Relaxed structures: P-3m1 PtTe2(0001) on Pm-3n Nb3Ge(111)

3 cells of PtTe2(0001) on 1 of Nb3Ge(111), with [1-100] along [10-1]; the film is strained by +3.7% and +3.7% in the plane and −5.3% along its normal. The learned potential PET-MAD placed the film on the substrate, for up to three pairs of terminations. DFT then relaxed up to 6 Å on each side of the interface, with the rest of the substrate held and the rest of the film rigid, and the same atoms of each slab alone.

The interface (8 Ge, 24 Nb, 9 Pt and 18 Te atoms), relaxed in r2SCAN+rVV10:
59
Lattice="7.26 0 0 -3.63 6.2873 0 0 0 38.4" pbc="T T F"
Ge 0.006 4.201 6.614
Nb 1.809 0.163 7.217
Nb 6.227 1.488 7.218
Nb 2.86 4.653 7.213
Ge 3.632 2.101 8.058
Nb 0.869 2.566 8.577
Nb -1.846 4.258 8.576
Nb 0.982 5.764 8.576
Ge 0.001 0.001 9.403
Nb 2.712 0.489 10.078
Nb 5.485 2.107 10.078
Nb 2.697 3.7 10.08
Ge 0 4.192 10.822
Nb 0.898 1.593 11.57
Nb -2.702 4.715 11.567
Nb 1.804 6.271 11.568
Ge 3.63 2.096 12.297
Nb -0.907 2.601 13.068
Nb 1.837 4.203 13.061
Nb -0.923 5.773 13.067
Ge 0.004 0 13.781
Nb 4.59 0.468 14.513
Nb 1.74 2.085 14.516
Nb 4.57 3.741 14.517
Ge 0.005 4.192 15.326
Nb -0.871 1.572 16.043
Nb 2.711 4.749 16.046
Nb -1.827 6.263 16.05
Ge 3.633 2.099 16.398
Nb 1.111 2.599 17.486
Nb -1.931 4.032 17.484
Nb 0.827 5.945 17.482
Te 2.175 0.107 18.941
Te 6.083 1.826 18.928
Te 2.64 4.359 18.927
Pt 1.16 2.039 20.457
Pt -2.46 4.274 20.466
Pt 1.268 6.286 20.453
Te -0.007 4.192 21.602
Te 3.619 2.111 21.703
Te 7.24 0.008 21.91
Te 2.415 0.025 24.179
Te -1.215 2.121 24.179
Te 2.415 4.217 24.179
Pt 4.834 0.022 25.464
Pt 1.204 2.118 25.464
Pt -2.426 4.214 25.464
Te -0.005 0.024 26.749
Te 3.625 2.119 26.749
Te -0.005 4.215 26.749
Te 2.407 0.025 29.276
Te -1.223 2.121 29.276
Te 2.407 4.217 29.276
Pt 4.826 0.025 30.565
Pt 1.196 2.12 30.565
Pt -2.434 4.216 30.565
Te -0.014 0.025 31.863
Te 3.616 2.121 31.863
Te -0.014 4.216 31.863

The strained slab of P-3m1 PtTe2(0001) alone (9 Pt and 18 Te atoms), relaxed in r2SCAN+rVV10:
27
Lattice="7.26 0 0 -3.63 6.2873 0 0 0 25.92" pbc="T T F"
Te 2.414 0.003 6.59
Te 6.044 2.098 6.589
Te 2.414 4.194 6.59
Pt 4.834 0.001 7.896
Pt 1.203 2.097 7.896
Pt 4.834 4.192 7.896
Te 7.256 0.005 9.178
Te 3.626 2.101 9.177
Te -0.004 4.198 9.177
Te 2.418 0.011 11.68
Te -1.212 2.107 11.68
Te 2.418 4.203 11.68
Pt 4.838 0.009 12.964
Pt 1.208 2.104 12.964
Pt -2.422 4.2 12.964
Te -0.001 0.01 14.25
Te 3.629 2.105 14.25
Te -0.001 4.201 14.25
Te 2.41 0.012 16.777
Te 6.04 2.107 16.777
Te 2.41 4.203 16.777
Pt 4.83 0.011 18.065
Pt 1.2 2.107 18.065
Pt 4.83 4.202 18.065
Te 7.249 0.011 19.363
Te 3.619 2.107 19.363
Te -0.011 4.203 19.363

The interface (8 Ge, 24 Nb, 9 Pt and 18 Te atoms), relaxed in r2SCAN+rVV10:
59
Lattice="7.26 0 0 -3.63 6.2873 0 0 0 38.4" pbc="T T F"
Nb 1.678 0.215 6.785
Nb 6.245 1.351 6.787
Nb 2.976 4.738 6.784
Ge 3.633 2.1 7.509
Nb 0.832 2.572 8.067
Nb -1.826 4.286 8.069
Nb 0.999 5.732 8.062
Ge 0.003 0.002 9.008
Nb 2.741 0.491 9.575
Nb 5.47 2.128 9.574
Nb 2.684 3.675 9.577
Ge 0 4.192 10.37
Nb 0.913 1.599 11.084
Nb -2.704 4.7 11.081
Nb 1.793 6.281 11.081
Ge 3.63 2.096 11.81
Nb -0.92 2.588 12.573
Nb 1.845 4.189 12.575
Nb -0.919 5.783 12.57
Ge 3.631 6.283 13.286
Nb 4.58 0.481 14.032
Nb 1.76 2.074 14.031
Nb 4.551 3.721 14.034
Ge 0.001 4.188 14.764
Nb -0.909 1.669 15.517
Nb 2.639 4.656 15.516
Nb -1.723 6.236 15.523
Ge 3.63 2.092 16.027
Nb 1.076 2.655 17.039
Nb -1.868 4.025 17.032
Nb 0.799 5.883 17.037
Ge 3.627 6.282 17.252
Te -1.18 2.1 18.92
Te 2.387 4.211 18.939
Te -1.224 6.255 18.916
Pt 1.191 2.126 20.318
Pt -2.398 4.19 20.302
Pt 1.188 6.262 20.307
Te 3.629 2.091 21.573
Te -0.016 4.196 21.567
Te 0 0.006 21.65
Te 2.422 0.011 24.044
Te -1.208 2.107 24.044
Te 2.422 4.202 24.044
Pt 4.842 0.008 25.329
Pt 1.212 2.104 25.329
Pt -2.418 4.2 25.329
Te 0.003 0.009 26.614
Te 3.633 2.105 26.614
Te 0.003 4.201 26.614
Te 2.415 0.011 29.142
Te -1.215 2.107 29.142
Te 2.415 4.203 29.142
Pt 4.834 0.011 30.43
Pt 1.204 2.106 30.43
Pt -2.426 4.202 30.43
Te -0.007 0.011 31.728
Te 3.623 2.106 31.728
Te -0.007 4.202 31.728
